Relaxed point defects in BaTi6O13 (P-1)

Each is one defect in a periodic cell, named by the atoms that it adds and removes. Nearby atoms may have rearranged, and its site needn't be the most stable one. Unless it was free, the lattice is the bulk crystal's, which may come from another functional.

Sb in place of one Ti atom (Ba6O78SbTi35, atomic moments summing to 0.9 μB), loosely relaxed in r2SCAN:
120
Lattice="-4.8654 1.9494 9.3232 -6.4695 4.5915 -9.3516 -11.1086 -6.6417 0" pbc="T T T"
Ba -15.818 -1.584 -8.117
O -13.575 0.197 -8.028
Ti -8.519 2.633 -7.028
Ti -13.097 1.843 -6.748
O -7.765 4.293 -5.992
O -12.007 0.515 -5.916
O -14.747 1.443 -5.858
O -7.279 1.475 -5.853
O -5.109 3.424 -5.816
O -14.111 -1.332 -5.741
O -9.925 2.4 -5.702
O -16.819 -0.443 -5.617
O -9.356 -0.407 -5.613
Ti -14.502 -2.855 -4.669
Ti -17.507 -2.098 -4.737
Ti -15.038 -0.017 -4.656
Ti -7.529 -0.001 -4.656
Ti -10.551 0.777 -4.69
Ti -10.911 3.733 -4.693
O -15.709 -1.692 -3.745
O -11.51 2.118 -3.663
O -4.014 2.154 -3.65
O -18.496 -0.791 -3.58
O -10.954 -0.757 -3.622
O -16.343 1.078 -3.537
O -8.859 1.09 -3.531
O -6.684 3.065 -3.506
O -13.047 -2.606 -3.448
O -13.683 0.226 -3.377
O -6.19 0.263 -3.374
O -9.418 3.981 -3.441
Ti -11.977 -3.953 -2.604
Ti -8.284 2.59 -2.603
Sb -20.097 -1.078 -2.324
Ti -12.913 1.891 -2.338
Ti -5.412 1.939 -2.343
Ti -12.69 -1.063 -2.208
Ti -5.211 -1.025 -2.193
O -19.548 0.528 -1.37
O -12.056 0.512 -1.389
O -4.573 0.549 -1.384
O -10.768 -4.785 -1.309
O -11.481 -2.272 -1.319
O -14.627 1.772 -1.323
O -7.133 1.791 -1.306
O -7.794 4.34 -1.332
O -15.992 -3.34 -1.205
O -8.518 -3.252 -1.174
Ba -16.675 -0.513 -1.212
Ba -9.259 -0.508 -1.211
O -12.369 3.257 -1.213
O -13.231 -4.144 -1.104
O -17.088 2.435 -1.117
O -9.585 2.5 -1.105
O -10.442 5.22 -1.066
O -14.057 -1.411 -1.049
O -6.571 -1.365 -1.029
Ti -14.5 -3.107 -0.197
Ti -6.99 -3.064 -0.175
Ti -10.869 3.536 -0.226
Ti -11.57 -3.602 0.177
Ti -15.412 2.972 0.156
Ti -7.958 3.01 0.188
O -12.013 -5.302 1.025
O -15.86 1.271 1.009
O -8.384 1.308 1.024
O -12.844 -2.57 1.081
O -5.361 -2.537 1.089
O -9.207 4.05 1.08
O -10.077 -3.372 1.187
Ba -13.177 0.399 1.194
Ba -5.717 0.426 1.182
O -13.932 3.205 1.172
O -6.45 3.23 1.181
O -14.596 -4.437 1.299
O -15.307 -1.912 1.28
O -7.819 -1.873 1.307
O -17.86 -0.65 1.344
O -10.955 2.177 1.3
O -11.682 4.696 1.268
O -10.381 -0.621 1.356
O -2.909 -0.583 1.366
Ti -17.225 0.921 2.163
Ti -9.762 0.963 2.173
Ti -2.274 0.995 2.175
Ti -17.011 -2.038 2.293
Ti -9.521 -1.999 2.303
Ti -14.104 -2.768 2.583
Ti -10.494 3.829 2.573
O -16.253 -0.371 3.342
O -13.03 -4.108 3.422
O -8.773 -0.335 3.359
O -9.393 2.495 3.416
O -15.765 -3.183 3.471
O -13.595 -1.223 3.505
O -6.109 -1.187 3.522
O -18.424 -2.257 3.619
O -10.936 -2.229 3.625
O -11.498 0.647 3.584
O -4.021 0.681 3.595
O -6.733 1.577 3.72
Ti -11.557 -3.815 4.619
Ti -14.903 -0.113 4.61
Ti -7.44 -0.088 4.633
Ti -4.963 1.991 4.648
Ti -7.948 2.772 4.632
Ti -11.897 -0.895 4.68
O -13.096 0.293 5.583
O -5.607 0.325 5.598
O -12.528 -2.496 5.69
O -8.33 1.23 5.713
O -17.35 -3.544 5.791
O -15.174 -1.575 5.834
O -7.697 -1.548 5.836
O -14.693 -4.393 5.95
O -10.435 -0.621 5.892
Ti -9.35 -1.961 6.723
Ti -13.925 -2.626 7.02
O -8.863 -0.294 8.009
Ba -6.647 1.486 8.113

Sb in place of one Ti atom (Ba6O78SbTi35, charge +1), loosely relaxed in HSE06:
120
Lattice="-4.8654 1.9494 9.3232 -6.4695 4.5915 -9.3516 -11.1086 -6.6417 0" pbc="T T T"
Ba -15.805 -1.601 -8.142
O -13.557 0.177 -8.041
Ti -8.521 2.618 -7.027
Ti -13.046 1.875 -6.776
O -7.739 4.31 -5.991
O -12.007 0.525 -5.92
O -14.714 1.466 -5.855
O -7.263 1.467 -5.852
O -14.119 -1.356 -5.756
O -5.113 3.426 -5.811
O -9.918 2.41 -5.701
O -16.803 -0.404 -5.627
O -9.353 -0.386 -5.594
Ti -14.483 -2.96 -4.653
Ti -17.556 -2.131 -4.703
Sb -15.084 -0.026 -4.662
Ti -10.562 0.775 -4.687
Ti -10.865 3.75 -4.677
Ti -7.549 0.018 -4.644
O -15.72 -1.683 -3.733
O -18.421 -0.775 -3.664
O -11.503 2.126 -3.668
O -4.03 2.157 -3.666
O -10.934 -0.753 -3.634
O -16.309 1.094 -3.537
O -8.854 1.124 -3.526
O -6.701 3.092 -3.507
O -13.064 -2.611 -3.433
O -13.647 0.243 -3.383
O -6.22 0.261 -3.37
O -9.429 4.007 -3.444
Ti -11.961 -3.949 -2.619
Ti -8.361 2.665 -2.608
Ti -12.901 1.906 -2.341
Ti -5.452 1.932 -2.318
Ti -20.218 -1.103 -2.192
Ti -12.715 -1.081 -2.179
Ti -5.276 -1.029 -2.172
O -19.579 0.478 -1.413
O -12.094 0.512 -1.406
O -4.62 0.545 -1.394
O -10.768 -4.771 -1.319
O -11.497 -2.264 -1.328
O -14.615 1.823 -1.323
O -7.141 1.847 -1.327
O -7.876 4.353 -1.336
O -15.974 -3.369 -1.205
O -8.493 -3.333 -1.195
Ba -16.755 -0.542 -1.218
Ba -9.262 -0.517 -1.232
O -12.34 3.249 -1.21
O -13.222 -4.138 -1.104
O -17.079 2.436 -1.113
O -9.597 2.479 -1.1
O -14.071 -1.42 -1.046
O -6.604 -1.383 -1.025
O -10.451 5.196 -1.049
Ti -14.486 -3.126 -0.211
Ti -7.021 -3.101 -0.18
Ti -10.873 3.492 -0.19
Ti -11.577 -3.593 0.177
Ti -15.425 2.957 0.166
Ti -7.955 3.035 0.168
O -12 -5.294 1.017
O -15.856 1.286 1.021
O -8.366 1.324 1.012
O -12.851 -2.58 1.07
O -5.359 -2.535 1.082
O -9.221 4.038 1.072
O -10.102 -3.337 1.181
Ba -13.177 0.411 1.2
Ba -5.706 0.464 1.209
O -13.95 3.229 1.165
O -6.471 3.275 1.171
O -14.576 -4.448 1.295
O -15.304 -1.935 1.291
O -7.82 -1.918 1.318
O -10.943 2.16 1.3
O -11.673 4.664 1.296
O -17.832 -0.646 1.365
O -10.35 -0.608 1.374
O -2.868 -0.584 1.377
Ti -2.249 0.997 2.145
Ti -17.217 0.933 2.166
Ti -9.707 0.979 2.153
Ti -16.996 -2.029 2.291
Ti -9.539 -1.989 2.306
Ti -14.121 -2.754 2.575
Ti -10.485 3.84 2.594
O -16.228 -0.363 3.343
O -13.024 -4.108 3.404
O -8.746 -0.325 3.35
O -9.38 2.504 3.407
O -15.752 -3.193 3.468
O -13.59 -1.229 3.497
O -6.103 -1.179 3.504
O -18.413 -2.241 3.634
O -10.931 -2.223 3.646
O -11.501 0.654 3.605
O -4.019 0.685 3.612
O -6.74 1.594 3.725
Ti -11.667 -3.82 4.643
Ti -11.877 -0.858 4.647
Ti -14.906 -0.113 4.618
Ti -7.416 -0.1 4.614
Ti -7.938 2.711 4.642
Ti -4.913 1.994 4.682
O -13.088 0.285 5.563
O -5.609 0.326 5.569
O -12.519 -2.518 5.672
O -8.321 1.222 5.694
O -17.346 -3.536 5.795
O -15.184 -1.571 5.826
O -7.7 -1.536 5.836
O -10.448 -0.617 5.899
O -14.704 -4.397 5.955
Ti -9.333 -1.905 6.75
Ti -13.946 -2.726 7.016
O -8.898 -0.285 7.991
Ba -6.654 1.464 8.09

Sb in place of one Ti atom (Ba6O78SbTi35, atomic moments summing to 0.9 μB), loosely relaxed in HSE06:
120
Lattice="-4.8654 1.9494 9.3232 -6.4695 4.5915 -9.3516 -11.1086 -6.6417 0" pbc="T T T"
Ba -15.808 -1.599 -8.143
O -13.566 0.18 -8.052
Ti -8.526 2.618 -7.026
Ti -13.052 1.897 -6.773
O -7.737 4.31 -5.988
O -12.008 0.536 -5.923
O -7.268 1.463 -5.85
O -14.115 -1.309 -5.795
O -5.121 3.42 -5.817
O -9.914 2.407 -5.699
O -16.814 -0.393 -5.641
O -9.355 -0.39 -5.599
Ti -14.511 -2.963 -4.664
Ti -17.547 -2.126 -4.691
Sb -15.08 -0.021 -4.677
Ti -10.562 0.774 -4.699
Ti -10.883 3.748 -4.674
Ti -7.549 0.013 -4.638
O -15.747 -1.636 -3.733
O -18.428 -0.769 -3.663
O -11.498 2.119 -3.665
O -10.933 -0.754 -3.639
O -16.304 1.104 -3.551
O -4.072 2.082 -3.614
O -8.854 1.121 -3.527
O -6.703 3.095 -3.5
O -13.042 -2.618 -3.417
O -13.645 0.244 -3.385
O -6.232 0.249 -3.359
O -9.432 4.005 -3.444
Ti -11.963 -3.936 -2.621
Ti -8.364 2.665 -2.609
Ti -12.902 1.9 -2.348
Ti -5.447 1.917 -2.304
Ti -20.228 -1.101 -2.198
Ti -12.714 -1.085 -2.187
Ti -5.259 -1.037 -2.174
O -19.577 0.474 -1.413
O -12.092 0.508 -1.406
O -4.633 0.529 -1.362
O -10.758 -4.768 -1.312
O -11.486 -2.259 -1.322
O -14.616 1.81 -1.32
O -7.164 1.842 -1.321
O -7.88 4.353 -1.339
O -15.971 -3.373 -1.198
O -8.49 -3.335 -1.202
Ba -16.757 -0.537 -1.227
Ba -9.259 -0.518 -1.232
O -12.345 3.244 -1.208
O -13.213 -4.141 -1.096
O -17.078 2.432 -1.112
O -9.608 2.48 -1.104
O -14.069 -1.42 -1.05
O -6.602 -1.391 -1.034
O -10.456 5.197 -1.049
Ti -14.483 -3.124 -0.208
Ti -7.014 -3.102 -0.189
Ti -10.878 3.49 -0.192
Ti -11.567 -3.592 0.176
Ti -15.437 2.935 0.175
Ti -7.953 3.036 0.162
O -11.992 -5.297 1.021
O -15.87 1.287 1.032
O -8.367 1.327 1.017
O -12.838 -2.583 1.071
O -5.361 -2.535 1.078
O -6.46 3.273 1.137
O -9.227 4.038 1.07
O -10.095 -3.331 1.182
Ba -13.18 0.405 1.197
Ba -5.71 0.463 1.228
O -13.957 3.228 1.168
O -14.57 -4.453 1.294
O -15.285 -1.939 1.283
O -7.82 -1.905 1.312
O -10.95 2.16 1.298
O -11.681 4.662 1.292
O -17.841 -0.644 1.357
O -10.354 -0.602 1.368
O -2.868 -0.583 1.378
Ti -2.24 0.996 2.149
Ti -17.257 0.934 2.177
Ti -9.705 0.98 2.161
Ti -17.009 -2.031 2.291
Ti -9.536 -1.975 2.306
Ti -14.121 -2.753 2.57
Ti -10.491 3.832 2.589
O -16.234 -0.367 3.338
O -8.757 -0.319 3.346
O -13.02 -4.109 3.403
O -9.387 2.508 3.403
O -15.74 -3.203 3.463
O -8.25 -3.107 3.497
O -13.591 -1.227 3.495
O -6.092 -1.186 3.505
O -18.356 -2.337 3.579
O -10.937 -2.215 3.639
O -11.505 0.653 3.606
O -4.018 0.681 3.616
O -6.717 1.563 3.74
Ti -11.659 -3.822 4.636
Ti -14.911 -0.116 4.612
Ti -7.435 -0.019 4.631
Ti -7.935 2.825 4.632
Ti -11.877 -0.862 4.652
Ti -4.928 1.987 4.671
O -13.094 0.284 5.563
O -5.6 0.317 5.59
O -12.52 -2.517 5.667
O -8.321 1.22 5.706
O -17.341 -3.531 5.799
O -15.178 -1.571 5.823
O -7.691 -1.538 5.843
O -10.449 -0.625 5.897
O -14.708 -4.4 5.96
Ti -9.306 -1.901 6.739
Ti -13.949 -2.732 7.013
O -8.894 -0.293 7.99
Ba -6.657 1.466 8.084

Sb in place of one Ti atom (Ba6O78SbTi35, charge -1), loosely relaxed in HSE06:
120
Lattice="-4.8654 1.9494 9.3232 -6.4695 4.5915 -9.3516 -11.1086 -6.6417 0" pbc="T T T"
Ba -15.819 -1.63 -8.158
O -13.579 0.193 -8.026
Ti -8.541 2.628 -7.015
Ti -13.068 1.93 -6.813
O -7.781 4.261 -5.983
O -12.078 0.541 -5.896
O -7.29 1.453 -5.854
O -14.019 -1.555 -5.824
O -5.131 3.406 -5.828
O -9.947 2.396 -5.697
O -16.987 -0.458 -5.642
O -9.391 -0.379 -5.599
Ti -14.507 -2.923 -4.671
Ti -17.534 -2.114 -4.721
Sb -14.982 0.022 -4.69
Ti -10.598 0.772 -4.696
Ti -10.882 3.748 -4.659
Ti -7.565 -0.011 -4.63
O -15.734 -1.789 -3.767
O -4.034 2.085 -3.661
O -18.445 -0.799 -3.612
O -10.94 -0.754 -3.617
O -11.506 2.123 -3.643
O -8.867 1.121 -3.522
O -16.471 1.157 -3.472
O -6.715 3.072 -3.501
O -13.075 -2.616 -3.388
O -6.225 0.26 -3.384
O -9.436 4.001 -3.433
O -13.526 0.244 -3.219
Ti -11.987 -3.951 -2.609
Ti -8.35 2.654 -2.618
Ti -12.882 1.849 -2.294
Ti -5.444 1.933 -2.337
Ti -20.205 -1.099 -2.196
Ti -5.243 -1.033 -2.202
Ti -12.684 -1.066 -2.119
O -19.58 0.481 -1.412
O -4.623 0.543 -1.396
O -10.777 -4.784 -1.308
O -11.454 -2.281 -1.285
O -12.027 0.512 -1.284
O -14.617 1.812 -1.309
O -7.144 1.841 -1.325
O -7.867 4.358 -1.323
O -15.961 -3.374 -1.208
O -8.504 -3.333 -1.21
Ba -16.743 -0.54 -1.222
Ba -9.248 -0.5 -1.222
O -12.345 3.262 -1.182
O -13.22 -4.143 -1.079
O -6.601 -1.389 -1.089
O -17.079 2.441 -1.09
O -9.595 2.488 -1.094
O -14.061 -1.417 -1.004
O -10.443 5.206 -1.041
Ti -14.491 -3.127 -0.184
Ti -7.034 -3.068 -0.206
Ti -10.876 3.499 -0.195
Ti -11.562 -3.595 0.179
Ti -15.441 2.953 0.172
Ti -7.959 3.046 0.167
O -11.996 -5.311 1.037
O -5.36 -2.503 1.046
O -15.869 1.302 1.042
O -8.363 1.333 1.005
O -12.842 -2.596 1.094
O -9.219 4.044 1.079
O -10.088 -3.35 1.191
O -7.818 -1.849 1.193
Ba -13.185 0.422 1.237
Ba -5.701 0.481 1.201
O -13.963 3.234 1.168
O -6.467 3.266 1.165
O -14.579 -4.462 1.303
O -15.304 -1.96 1.297
O -17.801 -0.658 1.323
O -10.359 -0.565 1.342
O -10.954 2.185 1.307
O -11.687 4.676 1.295
O -2.887 -0.579 1.382
Ti -9.708 0.981 2.144
Ti -17.256 0.922 2.167
Ti -2.237 0.996 2.172
Ti -17.003 -2.043 2.308
Ti -9.517 -1.967 2.278
Ti -14.101 -2.77 2.597
Ti -10.523 3.816 2.592
O -16.225 -0.368 3.338
O -8.756 -0.266 3.334
O -13.066 -4.115 3.431
O -8.234 -2.86 3.385
O -9.395 2.504 3.407
O -15.757 -3.203 3.477
O -13.611 -1.218 3.492
O -6.082 -1.147 3.491
O -18.391 -2.324 3.627
O -10.953 -2.21 3.622
O -11.529 0.649 3.599
O -4.021 0.681 3.633
O -6.721 1.574 3.737
Ti -11.879 -0.898 4.636
Ti -14.916 -0.113 4.626
Ti -7.431 -0.107 4.632
Ti -7.944 2.733 4.619
Ti -11.623 -3.871 4.688
Ti -4.929 1.99 4.681
O -12.595 -2.489 5.648
O -13.111 0.294 5.556
O -5.618 0.311 5.59
O -8.319 1.201 5.697
O -17.345 -3.551 5.816
O -15.212 -1.57 5.829
O -7.707 -1.566 5.829
O -10.457 -0.622 5.884
O -14.715 -4.408 5.969
Ti -9.351 -1.924 6.749
Ti -13.952 -2.725 6.991
O -8.895 -0.281 7.982
Ba -6.659 1.455 8.096

V in place of one Ti atom (Ba6O78Ti35V, charge +1), loosely relaxed in r2SCAN:
120
Lattice="-4.8654 1.9494 9.3232 -6.4695 4.5915 -9.3516 -11.1086 -6.6417 0" pbc="T T T"
Ba -15.8 -1.556 -8.119
O -13.572 0.185 -8.039
Ti -8.518 2.631 -7.03
Ti -13.083 1.864 -6.761
O -7.743 4.293 -6
O -11.999 0.522 -5.918
O -14.738 1.443 -5.867
O -7.252 1.478 -5.861
O -5.089 3.452 -5.832
O -14.103 -1.326 -5.74
O -9.908 2.416 -5.692
O -16.822 -0.422 -5.627
O -9.346 -0.393 -5.606
Ti -14.494 -2.854 -4.664
Ti -17.523 -2.083 -4.706
Ti -15.012 -0.012 -4.656
Ti -10.562 0.787 -4.694
Ti -10.88 3.75 -4.671
Ti -7.536 0.023 -4.649
O -15.703 -1.683 -3.755
O -11.489 2.132 -3.656
O -4.024 2.16 -3.655
O -18.414 -0.778 -3.64
O -10.937 -0.75 -3.619
O -16.324 1.09 -3.549
O -8.844 1.132 -3.533
O -6.7 3.098 -3.505
O -13.041 -2.593 -3.448
O -13.667 0.239 -3.381
O -6.205 0.278 -3.365
O -9.431 4.081 -3.417
Ti -11.991 -3.944 -2.599
Ti -8.366 2.687 -2.638
Ti -12.914 1.909 -2.333
Ti -5.428 1.946 -2.339
Ti -12.692 -1.052 -2.2
Ti -5.227 -1.022 -2.185
V -20.19 -1.101 -2.116
O -19.558 0.403 -1.429
O -12.055 0.527 -1.387
O -4.599 0.56 -1.377
O -7.912 4.427 -1.38
O -10.771 -4.809 -1.324
O -11.476 -2.276 -1.327
O -14.611 1.79 -1.326
O -7.154 1.878 -1.312
O -8.5 -3.381 -1.197
O -15.991 -3.326 -1.214
Ba -16.72 -0.523 -1.237
Ba -9.259 -0.515 -1.217
O -12.35 3.292 -1.227
O -13.231 -4.141 -1.105
O -17.078 2.427 -1.12
O -9.599 2.48 -1.116
O -10.398 5.224 -1.102
O -14.056 -1.405 -1.05
O -6.599 -1.382 -1.045
Ti -14.507 -3.102 -0.194
Ti -7.016 -3.084 -0.189
Ti -10.904 3.398 -0.131
Ti -11.576 -3.598 0.172
Ti -7.974 2.898 0.211
Ti -15.417 2.974 0.158
O -12.004 -5.305 1.015
O -15.857 1.275 1.008
O -9.248 4.021 1.035
O -12.839 -2.571 1.078
O -5.357 -2.535 1.087
O -8.397 1.285 1.053
O -10.074 -3.384 1.177
Ba -13.217 0.373 1.184
Ba -5.682 0.419 1.215
O -13.926 3.211 1.167
O -6.471 3.243 1.163
O -14.585 -4.438 1.301
O -15.304 -1.92 1.283
O -7.821 -1.887 1.297
O -17.86 -0.65 1.346
O -10.997 2.128 1.276
O -11.663 4.687 1.26
O -10.384 -0.634 1.371
O -2.9 -0.583 1.37
Ti -17.223 0.926 2.158
Ti -9.788 0.903 2.241
Ti -2.253 0.996 2.175
Ti -17.014 -2.035 2.29
Ti -9.521 -2.035 2.309
Ti -14.105 -2.772 2.588
Ti -10.464 3.868 2.592
O -16.24 -0.368 3.34
O -13.017 -4.107 3.419
O -8.77 -0.333 3.357
O -9.393 2.511 3.402
O -15.754 -3.187 3.481
O -13.589 -1.221 3.507
O -6.103 -1.184 3.521
O -18.416 -2.253 3.622
O -10.932 -2.22 3.633
O -11.48 0.655 3.59
O -4.015 0.687 3.605
O -6.727 1.59 3.724
Ti -11.56 -3.847 4.642
Ti -14.897 -0.104 4.608
Ti -7.411 -0.075 4.646
Ti -7.934 2.77 4.624
Ti -11.89 -0.892 4.67
Ti -4.913 1.998 4.686
O -13.084 0.299 5.575
O -5.616 0.332 5.595
O -12.521 -2.508 5.677
O -8.333 1.236 5.705
O -17.336 -3.541 5.795
O -15.167 -1.591 5.825
O -7.693 -1.537 5.835
O -10.437 -0.616 5.889
O -14.66 -4.448 5.98
Ti -9.351 -1.952 6.725
Ti -13.975 -2.714 6.943
O -8.873 -0.283 8.008
Ba -6.653 1.479 8.114

V in place of one Ti atom (Ba6O78Ti35V, charge -1, atomic moments summing to 1.9 μB), loosely relaxed in r2SCAN:
120
Lattice="-4.8654 1.9494 9.3232 -6.4695 4.5915 -9.3516 -11.1086 -6.6417 0" pbc="T T T"
Ba -15.798 -1.578 -8.136
O -13.593 0.186 -8.049
Ti -8.516 2.622 -7.025
V -13.101 1.768 -6.794
O -7.755 4.296 -5.992
O -11.97 0.503 -5.875
O -14.777 1.425 -5.882
O -7.261 1.473 -5.854
O -5.099 3.441 -5.831
O -14.1 -1.332 -5.74
O -9.91 2.404 -5.693
O -16.835 -0.433 -5.625
O -9.339 -0.401 -5.6
Ti -14.503 -2.881 -4.657
Ti -17.525 -2.094 -4.707
Ti -15.017 -0.012 -4.672
Ti -10.558 0.781 -4.687
Ti -10.94 3.727 -4.717
Ti -7.54 0.014 -4.642
O -15.709 -1.685 -3.761
O -4.027 2.156 -3.654
O -18.425 -0.783 -3.633
O -10.929 -0.765 -3.599
O -11.489 2.124 -3.633
O -16.329 1.082 -3.544
O -8.833 1.114 -3.522
O -6.688 3.084 -3.505
O -13.048 -2.605 -3.442
O -13.668 0.232 -3.38
O -6.186 0.268 -3.373
O -9.426 4.009 -3.45
Ti -11.958 -3.945 -2.604
Ti -8.362 2.688 -2.629
Ti -12.918 1.895 -2.341
Ti -5.45 1.934 -2.32
Ti -20.187 -1.098 -2.222
Ti -12.692 -1.06 -2.202
Ti -5.196 -1.024 -2.199
O -19.542 0.482 -1.4
O -12.065 0.514 -1.379
O -4.58 0.554 -1.374
O -10.766 -4.799 -1.306
O -11.482 -2.275 -1.321
O -14.626 1.776 -1.319
O -7.135 1.82 -1.307
O -7.86 4.339 -1.336
O -15.991 -3.328 -1.214
O -8.51 -3.302 -1.203
Ba -16.743 -0.525 -1.224
Ba -9.25 -0.495 -1.208
O -12.369 3.267 -1.209
O -13.232 -4.142 -1.105
O -14.063 -1.406 -1.051
O -6.579 -1.367 -1.059
O -17.085 2.438 -1.124
O -9.607 2.464 -1.109
O -10.44 5.205 -1.059
Ti -14.501 -3.108 -0.2
Ti -7.015 -3.05 -0.179
Ti -10.873 3.501 -0.205
Ti -11.571 -3.605 0.181
Ti -15.43 2.974 0.161
Ti -7.937 2.993 0.165
O -12.013 -5.307 1.026
O -15.867 1.281 1.022
O -8.387 1.305 1.022
O -12.846 -2.571 1.078
O -5.371 -2.538 1.07
O -9.218 4.036 1.066
O -10.087 -3.373 1.182
Ba -13.199 0.4 1.193
Ba -5.739 0.365 1.218
O -13.934 3.205 1.175
O -6.454 3.245 1.174
O -14.597 -4.44 1.299
O -15.304 -1.912 1.285
O -7.855 -1.848 1.254
O -10.969 2.17 1.291
O -11.676 4.695 1.28
O -17.858 -0.644 1.357
O -10.393 -0.614 1.365
O -2.904 -0.588 1.368
Ti -17.231 0.954 2.189
Ti -9.763 0.953 2.172
Ti -2.277 0.991 2.177
Ti -17.022 -2.019 2.303
Ti -9.473 -2.002 2.293
Ti -14.114 -2.764 2.584
Ti -10.471 3.844 2.576
O -16.242 -0.368 3.348
O -13.023 -4.106 3.419
O -8.771 -0.332 3.353
O -9.394 2.502 3.414
O -15.755 -3.182 3.48
O -13.59 -1.22 3.503
O -18.418 -2.252 3.623
O -10.941 -2.225 3.633
O -6.096 -1.176 3.555
O -11.493 0.654 3.589
O -4.015 0.693 3.595
O -6.735 1.588 3.717
Ti -11.562 -3.835 4.625
Ti -14.897 -0.113 4.626
Ti -7.393 -0.121 4.599
Ti -11.877 -0.888 4.656
Ti -4.917 1.998 4.679
Ti -7.944 2.734 4.651
O -13.083 0.291 5.582
O -5.611 0.342 5.597
O -12.513 -2.505 5.677
O -8.327 1.23 5.719
O -17.345 -3.538 5.797
O -15.172 -1.579 5.827
O -7.698 -1.548 5.843
O -10.429 -0.62 5.885
O -14.687 -4.393 5.957
Ti -9.356 -1.965 6.729
Ti -13.914 -2.72 7.008
O -8.861 -0.285 8.011
Ba -6.637 1.48 8.11

V in place of one Ti atom (Ba6O78Ti35V, charge -3, atomic moments summing to 3.6 μB), loosely relaxed in r2SCAN:
120
Lattice="-4.8654 1.9494 9.3232 -6.4695 4.5915 -9.3516 -11.1086 -6.6417 0" pbc="T T T"
Ba -15.798 -1.589 -8.138
O -13.625 0.177 -8.056
Ti -8.517 2.609 -7.036
V -13.135 1.768 -6.826
O -7.761 4.295 -5.989
O -11.964 0.49 -5.876
O -7.27 1.48 -5.853
O -5.104 3.434 -5.827
O -14.105 -1.327 -5.739
O -9.913 2.403 -5.701
O -16.837 -0.447 -5.624
O -9.338 -0.406 -5.604
Ti -14.529 -2.884 -4.653
Ti -17.524 -2.094 -4.702
Ti -15.012 0 -4.677
Ti -10.572 0.784 -4.702
Ti -10.959 3.715 -4.726
Ti -7.548 0.008 -4.639
O -15.721 -1.688 -3.747
O -18.436 -0.795 -3.629
O -10.927 -0.771 -3.592
O -11.489 2.126 -3.637
O -4.019 2.154 -3.643
O -16.342 1.075 -3.526
O -8.831 1.115 -3.515
O -14.154 3.037 -3.514
O -6.689 3.079 -3.501
O -13.051 -2.609 -3.433
O -13.65 0.229 -3.378
O -6.172 0.28 -3.381
O -9.428 4.003 -3.449
Ti -11.951 -3.936 -2.607
Ti -8.366 2.687 -2.628
Ti -12.925 1.888 -2.338
Ti -5.448 1.924 -2.32
Ti -20.174 -1.095 -2.232
Ti -12.68 -1.061 -2.209
Ti -5.173 -1.027 -2.222
O -19.536 0.478 -1.394
O -12.055 0.51 -1.372
O -4.572 0.557 -1.37
O -10.761 -4.801 -1.294
O -11.473 -2.277 -1.32
O -14.609 1.766 -1.325
O -7.134 1.816 -1.298
O -7.858 4.337 -1.336
O -15.987 -3.328 -1.211
O -8.493 -3.297 -1.202
Ba -16.743 -0.517 -1.223
Ba -9.241 -0.502 -1.202
O -12.362 3.271 -1.215
O -13.23 -4.144 -1.098
O -14.059 -1.405 -1.055
O -6.566 -1.362 -1.087
O -17.066 2.43 -1.113
O -9.608 2.461 -1.106
O -10.44 5.21 -1.068
Ti -14.498 -3.104 -0.2
Ti -6.992 -3.028 -0.158
Ti -10.871 3.513 -0.207
Ti -11.568 -3.614 0.189
Ti -15.445 2.964 0.164
Ti -7.941 2.984 0.173
O -12.015 -5.311 1.037
O -15.867 1.276 1.029
O -8.394 1.306 1.03
O -12.847 -2.571 1.073
O -5.334 -2.518 1.057
O -9.218 4.044 1.06
O -10.084 -3.38 1.185
O -7.87 -1.81 1.214
Ba -13.203 0.395 1.196
Ba -5.741 0.36 1.214
O -13.922 3.195 1.176
O -6.458 3.242 1.179
O -14.6 -4.442 1.302
O -15.31 -1.912 1.278
O -10.976 2.175 1.29
O -11.678 4.7 1.272
O -17.867 -0.644 1.351
O -10.411 -0.608 1.362
O -2.901 -0.586 1.362
Ti -9.788 0.937 2.18
Ti -17.252 0.974 2.202
Ti -2.283 0.988 2.195
Ti -17.027 -2.004 2.304
Ti -9.44 -2.011 2.298
Ti -14.118 -2.775 2.589
Ti -10.473 3.825 2.58
O -13.021 -4.104 3.415
O -16.251 -0.373 3.352
O -8.781 -0.332 3.354
O -9.386 2.506 3.409
O -15.764 -3.174 3.484
O -8.367 -3.146 3.519
O -13.597 -1.219 3.497
O -6.099 -1.161 3.546
O -18.424 -2.253 3.621
O -10.963 -2.23 3.622
O -11.494 0.669 3.584
O -4.014 0.696 3.589
O -6.727 1.584 3.713
Ti -11.544 -3.822 4.635
Ti -11.884 -0.901 4.641
Ti -14.894 -0.108 4.626
Ti -7.39 -0.122 4.601
Ti -7.929 2.743 4.647
Ti -4.915 1.998 4.681
O -13.084 0.302 5.582
O -5.608 0.35 5.601
O -12.509 -2.504 5.684
O -8.321 1.225 5.721
O -17.339 -3.537 5.802
O -15.158 -1.584 5.829
O -10.427 -0.624 5.881
O -14.679 -4.391 5.954
Ti -9.355 -1.956 6.727
Ti -13.907 -2.707 7.02
O -8.844 -0.284 7.998
Ba -6.636 1.486 8.102
